Relaxed crystal structures

K2PdCl2F2 (Cmmm), relaxed in r2SCAN:
{"group": "Cmmm", "cell": {"a": 8.016, "b": 10.257, "c": 3.739}, "sites": [["K", "4e", 0.25, 0.25, 0], ["Pd", "2c", 0.5, 0, 0.5], ["Cl", "4h", 0.2127, 0, 0.5], ["F", "4j", 0, 0.3064, 0.5]]}

K2AgF4 (P21/c), relaxed in r2SCAN:
{"group": "P2_1/c", "cell": {"a": 3.75, "b": 10.121, "c": 6.388, "beta": 91.61}, "sites": [["Ag", "2a", 0, 0, 0], ["K", "4e", 0.4827, 0.1821, 0.5827], ["F", "4e", 0.4075, 0.0537, 0.2197], ["F", "4e", -0.0137, 0.1904, 0.8729]]}

KAg2F2 (R-3m), relaxed in r2SCAN:
{"group": "R-3m", "cell": {"a": 3.307, "c": 25.911}, "sites": [["K", "3a", 0, 0, 0], ["F", "6c", 0, 0, 0.3984], ["Ag", "6c", 0, 0, 0.2055]]}

K3Ag8F6 (P-3), no spin, relaxed in r2SCAN:
{"group": "P-3", "cell": {"a": 5.998, "c": 9.284}, "sites": [["Ag", "2d", "1/3", "2/3", 0.1316], ["Ag", "6g", 0.3382, 0.1625, 0.114], ["K", "1b", 0, 0, 0.5], ["K", "2d", "1/3", "2/3", 0.5194], ["F", "6g", 0.3222, 0.971, 0.3275]]}

KAg3F3 (C2/m), relaxed in r2SCAN:
{"group": "C2/m", "cell": {"a": 5.528, "b": 9.57, "c": 8.924, "beta": 101.89}, "sites": [["Ag", "4i", 0.7006, 0, 0.1217], ["Ag", "8j", 0.7095, 0.3368, 0.1181], ["F", "4i", 0.0905, 0, 0.2899], ["F", "8j", 0.1003, 0.329, 0.2895], ["K", "4h", 0, 0.1668, 0.5]]}

KAg4F4 (Cmmm), no spin, relaxed in r2SCAN:
{"group": "Cmmm", "cell": {"a": 4.135, "b": 16.732, "c": 4.105}, "sites": [["K", "2a", 0, 0, 0], ["Ag", "4i", 0, 0.1919, 0], ["Ag", "4j", 0, 0.3135, 0.5], ["F", "4i", 0, 0.3896, 0], ["F", "4j", 0, 0.1108, 0.5]]}

KAg4F4 (C2/m), no spin, relaxed in r2SCAN:
{"group": "C2/m", "cell": {"a": 16.746, "b": 2.994, "c": 5.797, "beta": 99.89}, "sites": [["K", "2a", 0, 0, 0], ["F", "4i", 0.6099, 0, 0.2967], ["F", "4i", 0.6122, 0, 0.8238], ["Ag", "4i", 0.1946, 0, 0.1062], ["Ag", "4i", 0.183, 0, 0.5909]]}

KAg4F4 (Cmmm), relaxed in r2SCAN:
{"group": "Cmmm", "cell": {"a": 4.169, "b": 16.734, "c": 4.069}, "sites": [["K", "2a", 0, 0, 0], ["Ag", "4i", 0, 0.192, 0], ["Ag", "4j", 0, 0.3137, 0.5], ["F", "4i", 0, 0.3899, 0], ["F", "4j", 0, 0.1111, 0.5]]}

KAg4F4 (Cmmm), relaxed in PBE:
{"group": "Cmmm", "cell": {"a": 4.263, "b": 17.047, "c": 4.122}, "sites": [["K", "2a", 0, 0, 0], ["Ag", "4i", 0, 0.1933, 0], ["Ag", "4j", 0, 0.313, 0.5], ["F", "4i", 0, 0.3891, 0], ["F", "4j", 0, 0.1119, 0.5]]}

K2PdF4 (C2/m), relaxed in r2SCAN:
{"group": "C2/m", "cell": {"a": 9.479, "b": 5.907, "c": 4.293, "beta": 91.51}, "sites": [["Pd", "2a", 0, 0, 0], ["K", "4i", 0.3484, 0, 0.2783], ["F", "8j", 0.1078, 0.2394, 0.2211]]}

K2NbO3F (I4mm), relaxed in r2SCAN:
{"group": "I4mm", "cell": {"a": 3.957, "c": 13.702}, "sites": [["Nb", "2a", 0, 0, 0], ["O", "4b", 0, 0.5, 0.9832], ["O", "2a", 0, 0, 0.1326], ["F", "2a", 0, 0, 0.8353], ["K", "2a", 0, 0, 0.6454], ["K", "2a", 0, 0, 0.3388]]}

KPd4F4 (Cmmm), relaxed in r2SCAN:
{"group": "Cmmm", "cell": {"a": 4.058, "b": 16.433, "c": 4.041}, "sites": [["K", "2a", 0, 0, 0], ["Pd", "4i", 0, 0.199, 0], ["Pd", "4j", 0, 0.3036, 0.5], ["F", "4i", 0, 0.3871, 0], ["F", "4j", 0, 0.1124, 0.5]]}

KAg4F4 (I4/m), relaxed in r2SCAN:
{"group": "I4/m", "cell": {"a": 9.252, "c": 3.201}, "sites": [["K", "2a", 0, 0, 0], ["Ag", "8h", 0.1178, 0.3709, 0], ["F", "8h", 0.3141, 0.6364, 0]]}
